Relaxed structures from a DFT study of the reaction CH3* + H* → CH4(g) (recombinative desorption) at two bonded surface atoms (Ga-CH3 and As-H) on otherwise clean Al0.5Ga0.5As(110)

They can include metastable forms and reference structures, such as a clean host or a free molecule. Learned potentials proposed many of the starting structures, and made any amorphous part.

A slab (Al14As30CGa16H16), relaxed in r2SCAN+rVV10 with the first 24 atoms held:
77
Lattice="11.9995 0 0 0 11.3132 0 0 0 25" pbc="T T F"
H 0 0.531 6.041
H 4 0.531 6.041
H 8 0.531 6.041
H 2 3.735 6.008
H 6 3.74 6
H 10 3.735 6.008
H 0 6.187 6.041
H 4 6.187 6.041
H 8 6.187 6.041
H 2 9.397 6
H 6 9.397 6
H 10 9.391 6.008
As 0 1.414 7.29
As 4 1.414 7.29
As 8 1.414 7.29
Ga 2 2.828 7.29
Al 6 2.828 7.29
Ga 10 2.828 7.29
As 0 7.071 7.29
As 4 7.071 7.29
As 8 7.071 7.29
Al 2 8.485 7.29
Al 6 8.485 7.29
Ga 10 8.485 7.29
Ga 11.994 5.577 9.25
Al 3.997 11.235 9.25
As 2.001 4.174 9.299
As 6.002 4.162 9.327
As 9.998 4.164 9.307
Al 4.008 5.58 9.266
Al 7.999 5.581 9.263
As 1.997 9.825 9.315
As 6.002 9.83 9.314
As 9.999 9.829 9.302
Ga 8.007 11.248 9.256
Ga 11.995 11.244 9.253
As 4.005 1.342 11.249
As 8.001 1.319 11.289
As 11.995 1.319 11.288
Ga 1.987 2.744 11.261
Ga 9.998 2.747 11.285
Al 6.016 2.758 11.326
As 4.008 6.972 11.296
As 8.008 6.971 11.292
As 11.988 6.978 11.271
Ga 1.998 8.383 11.278
Al 6.011 8.399 11.282
Al 9.995 8.413 11.277
As 2.001 4.216 13.24
Ga 4.006 11.203 13.225
As 6.02 4.124 13.346
As 9.99 4.176 13.292
Ga 11.983 5.608 13.337
As 1.992 9.828 13.28
As 6.024 9.84 13.28
As 9.992 9.848 13.277
Al -0.001 11.257 13.35
Ga 4.058 5.589 13.373
Al 7.974 5.6 13.368
Al 8.003 11.305 13.38
Ga 1.848 2.417 14.807
Al 1.999 7.979 14.829
Ga 5.997 7.999 14.846
Al 10.007 8.001 14.826
Ga 9.973 2.33 14.86
As 4.045 1.435 15.141
Ga 6.204 2.791 15.425
As 8.017 1.144 15.523
As 11.978 1.143 15.522
As -0.001 6.807 15.498
As 4.001 6.824 15.519
As 8.004 6.839 15.504
H 3.809 0.472 16.283
C 5.978 3.771 17.112
H 5.075 4.382 17.096
H 6.838 4.422 17.277
H 5.917 3.052 17.93

A slab (Al14As30Ga16H12), relaxed in r2SCAN+rVV10 with the first 24 atoms held:
72
Lattice="11.9995 0 0 0 11.3132 0 0 0 25" pbc="T T F"
H 0 0.531 6.041
H 4 0.531 6.041
H 8 0.531 6.041
H 2 3.735 6.008
H 6 3.74 6
H 10 3.735 6.008
H 0 6.187 6.041
H 4 6.187 6.041
H 8 6.187 6.041
H 2 9.397 6
H 6 9.397 6
H 10 9.391 6.008
As 0 1.414 7.29
As 4 1.414 7.29
As 8 1.414 7.29
Ga 2 2.828 7.29
Al 6 2.828 7.29
Ga 10 2.828 7.29
As 0 7.071 7.29
As 4 7.071 7.29
As 8 7.071 7.29
Al 2 8.485 7.29
Al 6 8.485 7.29
Ga 10 8.485 7.29
As 1.999 4.167 9.304
As 6.001 4.173 9.312
As 10 4.166 9.305
Ga -0.001 5.579 9.255
Al 3.997 5.582 9.264
Al 8.004 5.585 9.265
As 1.998 9.829 9.313
As 6.001 9.833 9.311
As 10.002 9.825 9.305
Al 3.996 11.242 9.265
Ga 8.009 11.244 9.255
Ga 11.996 11.245 9.253
As 0 1.312 11.29
As 4.002 1.325 11.287
As 8.001 1.314 11.292
Ga 1.994 2.742 11.273
Al 6.003 2.748 11.281
Ga 10.005 2.739 11.274
As 4.002 6.985 11.285
As 8.001 6.976 11.295
As 11.998 6.978 11.281
Ga 1.997 8.402 11.284
Al 6.004 8.409 11.283
Al 9.998 8.407 11.282
As 2.001 4.186 13.265
As 6.002 4.187 13.274
As 10 4.19 13.265
As 2 9.833 13.291
As 6.002 9.84 13.283
As 10.005 9.835 13.289
Ga 0.004 5.605 13.35
Ga 3.997 5.608 13.355
Al 8.001 5.612 13.375
Al 0.005 11.259 13.363
Ga 3.998 11.257 13.351
Al 8.004 11.259 13.367
Ga 5.994 2.349 14.834
Ga 2.006 2.354 14.83
Ga 10.007 2.352 14.82
Al 2.004 7.989 14.85
Ga 5.994 7.999 14.847
Al 10.009 7.987 14.844
As 0.005 1.176 15.5
As 3.997 1.159 15.505
As 8.004 1.181 15.5
As 0.005 6.804 15.511
As 4.005 6.806 15.517
As 7.997 6.827 15.516
